Relaxed structures from a DFT study of RuCp2 adsorbed on dried amorphous SiO2, with strained, exposed Si and 1.4 free OH per nm²

They can include metastable forms and reference structures, such as a clean host or a free molecule. Learned potentials proposed many of the starting structures, and made any amorphous part.

A slab (C10H18O58RuSi29), relaxed in r2SCAN+rVV10 with the first 34 atoms held:
116
Lattice="12.0481 0 0 -0.1842 12.0409 0 0 0 31" pbc="T T F"
H 6.495 8.504 5
H 1.397 2.37 5.221
H 5.891 4.253 5.189
H 11.44 11.547 5.236
O 0.269 11.591 5.618
O 0.771 2.226 5.933
O 8.161 3.645 6.092
H 10.633 4.226 6.212
Si 6.606 3.958 6.436
Si 6.571 8.685 6.449
Si 0.771 0.764 6.654
O 7.192 10.182 6.744
H 2.94 4.14 6.884
Si 9.444 3.98 7.027
O 5.941 2.668 7.147
O 7.549 7.546 7.092
O 5.076 8.57 7.086
O 2.237 0.405 7.21
O 6.488 5.182 7.481
O 9.145 0.083 7.704
O 11.695 0.874 7.784
O 9.067 5.368 7.81
O 3.884 10.753 7.875
O 9.703 2.679 7.951
Si 7.654 6.183 7.968
Si 7.948 10.878 8
Si 3.326 0.06 8.346
Si 10.2 1.178 8.301
Si 4.285 9.267 8.312
O 8.806 9.659 8.647
O 2.967 8.441 8.835
O 6.863 11.426 9.101
O 5.329 9.28 9.562
O 2.308 11.819 9.685
Si 2.979 4.3 8.354
O 3.085 5.891 8.52
O 4.487 1.139 8.65
Si 5.339 2.505 8.634
O 4.329 3.693 9.006
O 1.737 3.662 9.203
O 6.591 2.648 9.647
O 7.4 6.402 9.555
Si 2.868 7.041 9.605
O 10.462 1.079 9.87
O 1.412 6.787 10.274
Si 9.112 9.531 10.275
O 9.17 3.251 10.536
O 4.099 7.126 10.671
O 10.529 10.173 10.713
Si 7.07 11.626 10.682
Si 7.735 2.523 10.757
Si 1.378 3.327 10.762
O 9.019 8.002 10.786
O 8.113 0.943 10.86
Si 10.456 2.303 10.917
O 11.818 3.154 10.89
Si 7.747 7.009 11.015
Si 5.053 8.424 10.959
O 7.958 10.344 11.086
Si 2.034 0.301 11.161
O 2.112 1.94 11.202
O 6.46 7.87 11.526
O 0.31 11.932 11.48
O 5.793 11.927 11.645
O 1.791 4.625 11.686
Si 1.209 6.165 11.763
O 4.322 9.391 12.02
Si 11.341 10.772 11.991
O 7.225 2.982 12.193
O 8.09 5.906 12.153
O 2.828 11.636 12.245
O 10.202 1.606 12.334
O 11.744 6.106 12.345
O 0.234 9.576 12.545
O 1.938 7.314 12.682
Si 3.606 10.441 13.027
O 10.251 11.333 13.123
Si 9.328 0.527 13.227
Si 6.256 0.084 13.279
O 7.691 11.716 13.322
H 0.286 2.099 13.45
Si 1.195 8.587 13.409
Si 7.533 2.651 13.755
Si 8.28 5.684 13.771
O 2.469 9.56 13.868
O 4.854 11.174 13.868
O 6.252 1.582 13.986
Si 11.435 6.337 13.951
O 9.83 6.095 14.127
O 8.815 1.746 14.249
C 0.972 1.806 14.229
O 7.848 4.17 14.287
O 0.067 7.807 14.344
H 7.288 7.577 14.439
H 2.236 3.631 14.542
O 7.271 6.633 14.606
H 0.177 11.727 14.653
C 1.999 2.614 14.812
C 1.012 0.522 14.858
O 0.222 5.315 14.874
H 0.003 4.386 15.039
C 2.059 0.54 15.829
C 2.665 1.832 15.801
H 10.137 3.643 16.108
Ru 0.553 2.029 16.353
H 3.489 2.159 16.415
H 2.154 11.761 16.473
H 9.873 1.07 16.815
C 10.762 3.121 16.819
C 10.612 1.754 17.202
H 0.152 4.691 17.514
C 11.84 3.676 17.577
C 11.595 1.464 18.197
C 0.305 2.652 18.427
H 11.737 0.514 18.688
H 1.123 2.758 19.124

A slab (C10H18O58RuSi29), relaxed in r2SCAN+rVV10 with the first 34 atoms held:
116
Lattice="12.0481 0 0 -0.1842 12.0409 0 0 0 31" pbc="T T F"
H 6.495 8.504 5
H 1.397 2.37 5.221
H 5.891 4.253 5.189
H 11.44 11.547 5.236
O 0.269 11.591 5.618
O 0.771 2.226 5.933
O 8.161 3.645 6.092
H 10.633 4.226 6.212
Si 6.606 3.958 6.436
Si 6.571 8.685 6.449
Si 0.771 0.764 6.654
O 7.192 10.182 6.744
H 2.94 4.14 6.884
Si 9.444 3.98 7.027
O 5.941 2.668 7.147
O 7.549 7.546 7.092
O 5.076 8.57 7.086
O 2.237 0.405 7.21
O 6.488 5.182 7.481
O 9.145 0.083 7.704
O 11.695 0.874 7.784
O 9.067 5.368 7.81
O 3.884 10.753 7.875
O 9.703 2.679 7.951
Si 7.654 6.183 7.968
Si 7.948 10.878 8
Si 3.326 0.06 8.346
Si 10.2 1.178 8.301
Si 4.285 9.267 8.312
O 8.806 9.659 8.647
O 2.967 8.441 8.835
O 6.863 11.426 9.101
O 5.329 9.28 9.562
O 2.308 11.819 9.685
Si 2.98 4.3 8.354
O 3.083 5.891 8.521
O 4.486 1.14 8.65
Si 5.34 2.505 8.634
O 4.331 3.695 9.005
O 1.739 3.661 9.204
O 6.591 2.644 9.648
O 7.398 6.403 9.555
Si 2.867 7.042 9.607
O 10.46 1.078 9.87
O 1.412 6.789 10.277
Si 9.112 9.531 10.274
O 9.169 3.249 10.537
O 4.099 7.127 10.671
O 10.53 10.172 10.71
Si 7.069 11.626 10.682
Si 7.734 2.522 10.759
Si 1.377 3.327 10.762
O 9.018 8.001 10.785
O 8.113 0.942 10.866
Si 10.456 2.303 10.918
O 11.817 3.155 10.886
Si 7.746 7.009 11.014
Si 5.052 8.424 10.96
O 7.959 10.344 11.086
Si 2.034 0.301 11.16
O 2.111 1.94 11.203
O 6.46 7.871 11.527
O 0.309 11.932 11.479
O 5.792 11.925 11.645
O 1.789 4.626 11.687
Si 1.208 6.165 11.766
O 4.322 9.391 12.021
Si 11.341 10.772 11.989
O 7.222 2.986 12.194
O 8.089 5.906 12.152
O 2.828 11.636 12.245
O 10.207 1.606 12.335
O 11.742 6.105 12.348
O 0.235 9.578 12.543
O 1.937 7.313 12.686
Si 3.605 10.442 13.028
O 10.249 11.332 13.119
Si 9.327 0.527 13.225
Si 6.256 0.083 13.28
O 7.691 11.715 13.325
H 0.295 2.156 13.446
Si 1.193 8.588 13.41
Si 7.531 2.652 13.755
Si 8.277 5.685 13.77
O 2.468 9.561 13.87
O 4.853 11.174 13.869
O 6.252 1.582 13.985
Si 11.431 6.34 13.954
O 9.826 6.096 14.128
O 8.814 1.746 14.246
C 0.978 1.852 14.224
O 7.849 4.169 14.289
O 0.063 7.811 14.344
H 7.242 7.569 14.394
H 2.24 3.673 14.565
O 7.264 6.633 14.601
H 0.183 11.768 14.619
C 1.016 0.56 14.837
C 2.002 2.653 14.822
O 0.217 5.324 14.883
H 0.001 4.395 15.052
C 2.058 0.567 15.814
C 2.664 1.859 15.804
H 10.13 3.66 16.111
Ru 0.548 2.047 16.349
H 3.485 2.179 16.427
H 2.15 11.78 16.45
H 9.869 1.077 16.785
C 10.752 3.13 16.818
C 10.604 1.758 17.184
H 0.136 4.695 17.539
C 11.826 3.679 17.588
C 11.582 1.459 18.18
C 0.289 2.646 18.429
H 11.726 0.503 18.661
H 1.101 2.746 19.132

A slab (C10H18O58RuSi29), relaxed in r2SCAN+rVV10 with the first 34 atoms held:
116
Lattice="12.0481 0 0 -0.1842 12.0409 0 0 0 31" pbc="T T F"
H 6.495 8.504 5
H 1.397 2.37 5.221
H 5.891 4.253 5.189
H 11.44 11.547 5.236
O 0.269 11.591 5.618
O 0.771 2.226 5.933
O 8.161 3.645 6.092
H 10.633 4.226 6.212
Si 6.606 3.958 6.436
Si 6.571 8.685 6.449
Si 0.771 0.764 6.654
O 7.192 10.182 6.744
H 2.94 4.14 6.884
Si 9.444 3.98 7.027
O 5.941 2.668 7.147
O 7.549 7.546 7.092
O 5.076 8.57 7.086
O 2.237 0.405 7.21
O 6.488 5.182 7.481
O 9.145 0.083 7.704
O 11.695 0.874 7.784
O 9.067 5.368 7.81
O 3.884 10.753 7.875
O 9.703 2.679 7.951
Si 7.654 6.183 7.968
Si 7.948 10.878 8
Si 3.326 0.06 8.346
Si 10.2 1.178 8.301
Si 4.285 9.267 8.312
O 8.806 9.659 8.647
O 2.967 8.441 8.835
O 6.863 11.426 9.101
O 5.329 9.28 9.562
O 2.308 11.819 9.685
Si 3.053 4.291 8.357
O 3.144 5.884 8.518
O 4.481 1.134 8.64
Si 5.371 2.464 8.632
O 4.412 3.691 9.026
O 1.817 3.642 9.197
O 7.374 6.401 9.549
O 6.678 2.415 9.589
Si 2.871 7.032 9.595
O 10.395 1.059 9.875
O 1.405 6.754 10.232
Si 9.115 9.498 10.257
O 9.154 3.206 10.582
O 10.555 10.116 10.617
Si 1.389 3.322 10.738
O 4.088 7.121 10.674
Si 7.049 11.578 10.703
Si 7.726 2.486 10.789
O 11.822 3.168 10.764
O 9.005 7.975 10.778
Si 10.487 2.294 10.922
Si 7.714 7.008 11.01
Si 5.029 8.426 10.961
O 8.14 0.886 11.142
O 7.968 10.317 11.078
Si 1.999 0.289 11.151
O 2.084 1.927 11.211
O 0.27 11.915 11.422
O 6.442 7.886 11.522
O 5.741 11.875 11.611
O 1.766 4.618 11.675
Si 1.169 6.154 11.729
Si 11.282 10.767 11.92
O 4.266 9.379 12.009
O 7.033 3.074 12.088
O 8.036 5.896 12.138
O 2.765 11.615 12.248
O 10.335 1.615 12.347
O 11.697 6.08 12.298
O 1.869 7.323 12.639
O 0.155 9.595 12.557
O 10.081 11.312 12.92
Si 9.18 0.548 12.986
Si 3.536 10.415 13.023
Si 6.179 0.047 13.267
Si 1.116 8.579 13.387
O 7.585 11.66 13.376
H 0.365 2.414 13.45
Si 7.353 2.694 13.643
Si 8.21 5.68 13.755
O 6.113 1.59 13.879
Si 11.381 6.296 13.909
O 2.398 9.536 13.859
O 4.775 11.152 13.861
O 8.668 1.806 13.971
O 9.779 6.033 14.097
C 0.958 1.997 14.248
O 7.678 4.187 14.238
O -0.006 7.773 14.306
H -0.028 11.948 14.404
O 7.256 6.677 14.598
H 7.44 7.617 14.57
C 0.847 0.661 14.746
O 0.181 5.278 14.822
H 2.302 3.683 14.858
C 1.977 2.664 14.999
H -0.056 4.36 15.026
C 1.794 0.505 15.804
H 9.934 3.623 15.938
C 2.488 1.743 15.961
Ru 0.351 2.05 16.336
H 1.77 11.649 16.383
H 9.668 1.037 16.603
H 3.268 1.945 16.678
C 10.515 3.106 16.687
C 10.364 1.732 17.047
C 11.531 3.671 17.522
H 11.875 4.694 17.495
C 11.283 1.449 18.104
C 12.004 2.647 18.396
H 11.41 0.497 18.594
H 0.72 2.761 19.149
